Relaxed structures from a DFT study of MoCl5 adsorbed on bare Rh(111)

They can include metastable forms and reference structures, such as a clean host or a free molecule. Learned potentials proposed many of the starting structures, and made any amorphous part.

A slab (Cl5MoRh64, net moment 5.5 μB), relaxed in r2SCAN+rVV10 with the first 32 atoms held:
70
Lattice="10.7142 0 0 -5.3571 9.2788 0 0 0 27" pbc="T T F"
Rh 0 1.546 5
Rh 2.679 1.546 5
Rh 5.357 1.546 5
Rh 8.036 1.546 5
Rh -1.339 3.866 5
Rh 1.339 3.866 5
Rh 4.018 3.866 5
Rh 6.696 3.866 5
Rh -2.679 6.186 5
Rh 0 6.186 5
Rh 2.679 6.186 5
Rh 5.357 6.186 5
Rh -4.018 8.506 5
Rh -1.339 8.506 5
Rh 1.339 8.506 5
Rh 4.018 8.506 5
Rh 1.339 0.773 7.187
Rh 4.018 0.773 7.187
Rh 6.696 0.773 7.187
Rh 9.375 0.773 7.187
Rh 0 3.093 7.187
Rh 2.679 3.093 7.187
Rh 5.357 3.093 7.187
Rh 8.036 3.093 7.187
Rh -1.339 5.413 7.187
Rh 1.339 5.413 7.187
Rh 4.018 5.413 7.187
Rh 6.696 5.413 7.187
Rh -2.679 7.732 7.187
Rh 0 7.732 7.187
Rh 2.679 7.732 7.187
Rh 5.357 7.732 7.187
Rh 2.665 0.004 9.338
Rh 5.36 0.001 9.338
Rh -1.335 2.318 9.341
Rh 1.336 2.317 9.347
Rh 6.685 2.327 9.313
Rh -2.678 4.638 9.337
Rh 2.679 4.64 9.349
Rh -1.344 6.963 9.334
Rh 4.019 6.964 9.347
Rh 6.687 6.97 9.338
Rh 2.683 9.277 9.341
Rh 10.69 0.014 9.398
Rh 4.032 2.304 9.376
Rh -0.016 4.63 9.363
Rh 5.378 4.635 9.376
Rh 1.34 6.979 9.363
Rh 8.023 1.556 11.429
Rh 5.341 1.541 11.543
Rh 2.676 1.553 11.495
Rh -1.326 3.928 11.532
Rh 1.355 3.878 11.491
Rh 4.017 3.868 11.507
Rh 6.694 3.884 11.543
Rh -2.688 6.222 11.483
Rh 0.007 6.183 11.486
Rh 2.677 6.167 11.491
Rh 5.351 6.186 11.495
Rh -4.003 8.497 11.497
Rh -1.375 8.497 11.482
Rh 1.293 8.465 11.533
Rh 0.016 1.558 11.651
Rh 4.017 8.485 11.651
Cl 6.3 0.437 13.59
Cl 8.14 3.606 13.59
Mo 8.799 1.104 13.68
Cl 0.375 1.751 13.973
Cl 4.009 8.071 13.973
Cl 8.362 1.36 15.953

A slab (Cl5MoRh64, net moment 5.5 μB), relaxed in r2SCAN+rVV10 with the first 32 atoms held:
70
Lattice="10.7142 0 0 -5.3571 9.2788 0 0 0 27" pbc="T T F"
Rh 0 1.546 5
Rh 2.679 1.546 5
Rh 5.357 1.546 5
Rh 8.036 1.546 5
Rh -1.339 3.866 5
Rh 1.339 3.866 5
Rh 4.018 3.866 5
Rh 6.696 3.866 5
Rh -2.679 6.186 5
Rh 0 6.186 5
Rh 2.679 6.186 5
Rh 5.357 6.186 5
Rh -4.018 8.506 5
Rh -1.339 8.506 5
Rh 1.339 8.506 5
Rh 4.018 8.506 5
Rh 1.339 0.773 7.187
Rh 4.018 0.773 7.187
Rh 6.696 0.773 7.187
Rh 9.375 0.773 7.187
Rh 0 3.093 7.187
Rh 2.679 3.093 7.187
Rh 5.357 3.093 7.187
Rh 8.036 3.093 7.187
Rh -1.339 5.413 7.187
Rh 1.339 5.413 7.187
Rh 4.018 5.413 7.187
Rh 6.696 5.413 7.187
Rh -2.679 7.732 7.187
Rh 0 7.732 7.187
Rh 2.679 7.732 7.187
Rh 5.357 7.732 7.187
Rh 5.352 0.004 9.334
Rh 8.035 0.007 9.338
Rh 10.705 0.006 9.35
Rh 1.322 2.316 9.341
Rh 4.006 2.323 9.336
Rh 6.7 2.323 9.338
Rh -0.014 4.633 9.341
Rh 2.679 4.645 9.316
Rh 8.03 4.637 9.347
Rh 1.331 6.957 9.339
Rh 6.688 6.959 9.347
Rh 2.67 0.019 9.364
Rh -1.33 2.332 9.393
Rh 5.333 4.626 9.377
Rh -1.33 6.95 9.363
Rh 3.989 6.952 9.377
Rh 1.334 3.869 11.423
Rh 2.71 1.504 11.527
Rh 5.379 1.538 11.485
Rh 8.007 1.539 11.491
Rh 4.019 3.859 11.542
Rh 6.683 3.869 11.493
Rh -2.706 6.199 11.491
Rh -0.032 6.244 11.525
Rh 5.346 6.187 11.506
Rh -4.023 8.485 11.492
Rh -1.349 8.508 11.488
Rh 1.335 8.539 11.486
Rh 4.016 8.501 11.489
Rh -0.005 1.525 11.65
Rh 2.664 6.202 11.553
Rh -1.369 3.884 11.668
Cl 3.015 2.762 13.589
Cl 1.219 5.925 13.588
Mo 0.524 3.434 13.684
Cl -0.059 1.127 13.976
Cl -1.767 4.083 13.978
Cl 0.962 3.692 15.956

A slab (Cl5MoRh64, net moment 5.9 μB), relaxed in r2SCAN+rVV10 with the first 32 atoms held:
70
Lattice="10.7142 0 0 -5.3571 9.2788 0 0 0 27" pbc="T T F"
Rh 0 1.546 5
Rh 2.679 1.546 5
Rh 5.357 1.546 5
Rh 8.036 1.546 5
Rh -1.339 3.866 5
Rh 1.339 3.866 5
Rh 4.018 3.866 5
Rh 6.696 3.866 5
Rh -2.679 6.186 5
Rh 0 6.186 5
Rh 2.679 6.186 5
Rh 5.357 6.186 5
Rh -4.018 8.506 5
Rh -1.339 8.506 5
Rh 1.339 8.506 5
Rh 4.018 8.506 5
Rh 1.339 0.773 7.187
Rh 4.018 0.773 7.187
Rh 6.696 0.773 7.187
Rh 9.375 0.773 7.187
Rh 0 3.093 7.187
Rh 2.679 3.093 7.187
Rh 5.357 3.093 7.187
Rh 8.036 3.093 7.187
Rh -1.339 5.413 7.187
Rh 1.339 5.413 7.187
Rh 4.018 5.413 7.187
Rh 6.696 5.413 7.187
Rh -2.679 7.732 7.187
Rh 0 7.732 7.187
Rh 2.679 7.732 7.187
Rh 5.357 7.732 7.187
Rh -1.34 2.32 9.337
Rh 6.696 2.325 9.338
Rh 0.003 4.645 9.336
Rh 5.349 4.649 9.336
Rh 8.027 4.645 9.338
Rh -4.021 6.968 9.332
Rh 1.339 6.962 9.34
Rh 2.676 9.276 9.332
Rh 1.34 2.339 9.363
Rh 4.016 2.338 9.36
Rh 2.684 4.648 9.363
Rh -1.326 6.955 9.363
Rh 3.996 6.952 9.363
Rh -2.696 9.271 9.37
Rh 0.008 9.276 9.358
Rh 5.345 9.265 9.372
Rh 2.683 1.544 11.49
Rh 5.347 1.546 11.489
Rh 0.003 1.563 11.486
Rh 8.027 1.585 11.482
Rh 1.318 3.821 11.526
Rh -1.369 3.859 11.484
Rh 6.71 3.876 11.492
Rh -2.681 6.184 11.489
Rh -0.059 6.213 11.519
Rh 5.409 6.175 11.519
Rh -1.338 8.522 11.495
Rh 1.316 8.554 11.533
Rh 4.055 3.84 11.562
Rh 2.697 6.191 11.594
Rh -4 8.511 11.591
Rh 4.019 8.55 11.568
Cl 1.183 5.389 13.39
Mo 4.225 6.762 13.595
Cl 2.786 8.79 13.642
Cl 4.411 4.306 13.843
Cl -4.496 8.142 13.884
Cl 4.01 6.656 15.899

A slab (Cl5MoRh64, net moment 0.9 μB), relaxed in rev-vdW-DF2 with the first 32 atoms held:
70
Lattice="10.7806 0 0 -5.3903 9.3363 0 0 0 27.1674" pbc="T T F"
Rh 0 1.556 5.031
Rh 2.696 1.556 5.031
Rh 5.39 1.556 5.031
Rh 8.086 1.556 5.031
Rh -1.347 3.89 5.031
Rh 1.347 3.89 5.031
Rh 4.043 3.89 5.031
Rh 6.737 3.89 5.031
Rh -2.696 6.224 5.031
Rh 0 6.224 5.031
Rh 2.696 6.224 5.031
Rh 5.39 6.224 5.031
Rh -4.043 8.559 5.031
Rh -1.347 8.559 5.031
Rh 1.347 8.559 5.031
Rh 4.043 8.559 5.031
Rh 1.347 0.778 7.232
Rh 4.043 0.778 7.232
Rh 6.737 0.778 7.232
Rh 9.433 0.778 7.232
Rh 0 3.112 7.232
Rh 2.696 3.112 7.232
Rh 5.39 3.112 7.232
Rh 8.086 3.112 7.232
Rh -1.347 5.447 7.232
Rh 1.347 5.447 7.232
Rh 4.043 5.447 7.232
Rh 6.738 5.447 7.232
Rh -2.696 7.78 7.232
Rh 0 7.78 7.232
Rh 2.696 7.78 7.232
Rh 5.39 7.78 7.232
Rh 2.683 0.004 9.387
Rh 5.393 0.002 9.392
Rh -1.344 2.333 9.394
Rh 1.342 2.33 9.401
Rh 4.056 2.32 9.423
Rh 6.723 2.343 9.366
Rh -0.016 4.658 9.413
Rh 2.696 4.668 9.396
Rh 5.41 4.664 9.423
Rh 8.085 4.664 9.392
Rh -1.352 7.005 9.384
Rh 1.349 7.022 9.414
Rh 4.043 7.009 9.401
Rh 6.729 7.011 9.387
Rh 2.698 9.334 9.394
Rh 10.755 0.015 9.453
Rh 8.069 1.566 11.492
Rh 0.004 6.222 11.545
Rh -2.705 6.261 11.544
Rh -1.384 8.549 11.544
Rh 2.692 1.56 11.556
Rh 5.372 1.553 11.609
Rh -1.334 3.95 11.597
Rh 1.363 3.901 11.552
Rh 4.039 3.892 11.566
Rh 6.732 3.908 11.609
Rh 2.693 6.206 11.552
Rh 5.386 6.226 11.556
Rh -4.024 8.548 11.557
Rh 1.303 8.517 11.597
Rh 0.017 1.564 11.721
Rh 4.044 8.54 11.722
Cl 6.363 0.436 13.654
Mo 8.855 1.113 13.736
Cl 8.194 3.61 13.653
Cl 0.354 1.774 14.055
Cl 4.035 8.146 14.056
Cl 8.401 1.377 16.012

A slab (Cl5MoRh64, net moment 1.4 μB), relaxed in vdW-DF2 with the first 32 atoms held:
70
Lattice="11.1738 0 0 -5.5869 9.6768 0 0 0 28.1583" pbc="T T F"
Rh 0 1.612 5.215
Rh 2.794 1.612 5.215
Rh 5.587 1.612 5.215
Rh 8.381 1.612 5.215
Rh -1.396 4.032 5.215
Rh 1.396 4.032 5.215
Rh 4.19 4.032 5.215
Rh 6.983 4.032 5.215
Rh -2.794 6.451 5.215
Rh 0 6.451 5.215
Rh 2.794 6.451 5.215
Rh 5.587 6.451 5.215
Rh -4.19 8.871 5.215
Rh -1.396 8.871 5.215
Rh 1.396 8.871 5.215
Rh 4.19 8.871 5.215
Rh 1.396 0.806 7.495
Rh 4.19 0.806 7.495
Rh 6.983 0.806 7.495
Rh 9.777 0.806 7.495
Rh 0 3.226 7.495
Rh 2.794 3.226 7.495
Rh 5.587 3.226 7.495
Rh 8.381 3.226 7.495
Rh -1.396 5.645 7.495
Rh 1.396 5.645 7.495
Rh 4.19 5.645 7.495
Rh 6.983 5.645 7.495
Rh -2.794 8.064 7.495
Rh 0 8.064 7.495
Rh 2.794 8.064 7.495
Rh 5.587 8.064 7.495
Rh 2.78 0.005 9.72
Rh 5.593 0.002 9.726
Rh 8.384 0.003 9.742
Rh 1.387 2.413 9.74
Rh 6.978 2.423 9.711
Rh 9.777 2.415 9.742
Rh 2.795 4.838 9.73
Rh 8.381 4.832 9.726
Rh -1.401 7.26 9.718
Rh 4.191 7.27 9.741
Rh 6.973 7.268 9.721
Rh 11.141 0.019 9.806
Rh 4.213 2.402 9.766
Rh -0.021 4.822 9.756
Rh 5.614 4.828 9.766
Rh 1.401 7.285 9.756
Rh 2.795 1.619 11.967
Rh 5.559 1.612 12.025
Rh 8.37 1.619 11.96
Rh 1.417 4.047 11.965
Rh 4.186 4.035 11.983
Rh -1.381 4.109 12.013
Rh 6.971 4.057 12.025
Rh 0.008 6.447 11.96
Rh 2.791 6.426 11.965
Rh 5.583 6.447 11.967
Rh -2.805 6.496 11.953
Rh 1.339 8.819 12.014
Rh -4.169 8.859 11.971
Rh -1.441 8.858 11.953
Rh 0.037 1.617 12.147
Rh 4.205 8.837 12.147
Cl 6.549 0.429 14.201
Cl 8.485 3.791 14.2
Mo 9.105 1.195 14.287
Cl 0.276 1.856 14.596
Cl 4.123 8.512 14.597
Cl 8.627 1.472 16.599
